Relaxed surfaces of LiAl2PS2 (I-4m2)

Miller indices refer to the conventional cell with roughly a = 3.8 Å, c = 16.3 Å. A slab's termination, or an adsorbate's site, needn't be the most stable one. Unless it was free, the lattice is the bulk crystal's, which may come from another functional.

A (001) slab (8 Al, 4 Li, 4 P and 8 S atoms), relaxed in r2SCAN:
24
Lattice="5.3423 0 0 0 5.3423 0 0 0 30.8641" pbc="T T F"
Li 0 0 7.551
S 1.425 1.425 8.529
S 3.918 3.918 8.529
Al 2.671 0 9.838
Al 0 2.671 9.838
P 4.013 1.329 11.231
P 1.329 4.013 11.231
Al 0 0 12.63
Al 2.671 2.671 12.613
S 1.339 1.339 13.924
S 4.003 4.003 13.924
Li 2.671 0 15.432
Li 0 2.671 15.432
S 4.01 1.332 16.94
S 1.332 4.01 16.94
Al 2.671 2.671 18.234
Al 0 0 18.251
P 1.342 1.342 19.634
P 4 4 19.634
Al 2.671 0 21.026
Al 0 2.671 21.026
S 4.096 1.247 22.335
S 1.247 4.096 22.335
Li 2.671 2.671 23.314

A (001) slab (4 Al, 2 Li, 2 P and 4 S atoms), relaxed in r2SCAN with the first 4 atoms held:
12
Lattice="3.7776 0 0 0 3.7776 0 0 0 29.3563" pbc="T T F"
Al 0 0 12.622
S 0 1.889 13.924
Li 1.889 1.889 15.432
S 1.889 0 16.94
Li 0 0 7.069
S 0 1.889 8.482
Al 1.889 1.889 9.837
P 1.889 0 11.2
Al 0 0 18.28
P 0 1.889 19.643
Al 1.889 1.889 21.1
S 1.889 0 22.342
